Relaxed structures: LiLaCdP2

The amount of Ga in LiLaCdP2 was varied, by putting it in place of one Cd atom in cells of 30 and 20 atoms. In each cell the atoms and the lattice relaxed.

LiLaCdP2 (Pmmm), relaxed in r2SCAN (VASP):
{"group": "Pmmm", "cell": {"a": 4.037, "b": 4.167, "c": 5.934}, "sites": [["Cd", "1a", 0, 0, 0], ["La", "1d", 0.5, 0, 0.5], ["Li", "1f", 0.5, 0.5, 0], ["P", "2r", 0, 0.5, 0.3064]]}

Ga substituting for Cd in LiLaCdP2 (Pmmm), 16.7% Ga, relaxed in r2SCAN (VASP):
{"group": "C2/m", "cell": {"a": 14.33, "b": 8.295, "c": 12.121, "beta": 124.3}, "sites": [["Cd", "2b", 0, 0.5, 0], ["Cd", "4i", 0.0016, 0, 0.368], ["Cd", "4i", 0.0029, 0.5, 0.6888], ["Ga", "2a", 0, 0, 0], ["La", "4i", 0.2458, 0.5, 0.3294], ["La", "4i", 0.2467, 0, 0.9972], ["La", "4i", 0.2492, 0, 0.3325], ["Li", "4h", 0, 0.2738, 0.5], ["Li", "8j", 0, 0.2356, 0.8357], ["P", "8j", 0.152, 0.2472, 0.7684], ["P", "8j", 0.1529, 0.2499, 0.4352], ["P", "8j", 0.1531, 0.244, 0.1019]]}

Ga substituting for Cd in LiLaCdP2 (Pmmm), 16.7% Ga, relaxed in PBEsol (VASP):
{"group": "C2/m", "cell": {"a": 14.172, "b": 8.149, "c": 11.959, "beta": 124.3}, "sites": [["Cd", "2b", 0, 0.5, 0], ["Cd", "4i", 0.0009, 0, 0.3617], ["Cd", "4i", 0.0023, 0.5, 0.685], ["Ga", "2a", 0, 0, 0], ["La", "4i", 0.247, 0.5, 0.3304], ["La", "4i", 0.2475, 0, 0.9976], ["La", "4i", 0.2489, 0, 0.3325], ["Li", "4h", 0, 0.2706, 0.5], ["Li", "8j", 0, 0.2361, 0.8344], ["P", "8j", 0.15, 0.2427, 0.0999], ["P", "8j", 0.1514, 0.2498, 0.4345], ["P", "8j", 0.1514, 0.2481, 0.7679]]}

Ga substituting for Cd in LiLaCdP2 (Pmmm), 25% Ga, relaxed in r2SCAN (VASP):
{"group": "Immm", "cell": {"a": 8.069, "b": 8.213, "c": 11.915}, "sites": [["Cd", "2b", 0, 0.5, 0.5], ["Cd", "2c", 0, 0, 0.5], ["Cd", "2d", 0, 0.5, 0], ["Ga", "2a", 0, 0, 0], ["La", "8m", 0.2489, 0, 0.252], ["Li", "8n", 0.2456, 0.2435, 0], ["P", "8l", 0, 0.2409, 0.1513], ["P", "8l", 0, 0.2533, 0.3481]]}

Ga substituting for Cd in LiLaCdP2 (Pmmm), 25% Ga, relaxed in PBEsol (VASP):
{"group": "Immm", "cell": {"a": 7.971, "b": 8.08, "c": 11.776}, "sites": [["Cd", "2b", 0, 0.5, 0.5], ["Cd", "2c", 0, 0, 0.5], ["Cd", "2d", 0, 0.5, 0], ["Ga", "2a", 0, 0, 0], ["La", "8m", 0.2494, 0, 0.2513], ["Li", "8n", 0.2469, 0.2445, 0], ["P", "8l", 0, 0.2408, 0.1494], ["P", "8l", 0, 0.2524, 0.3491]]}
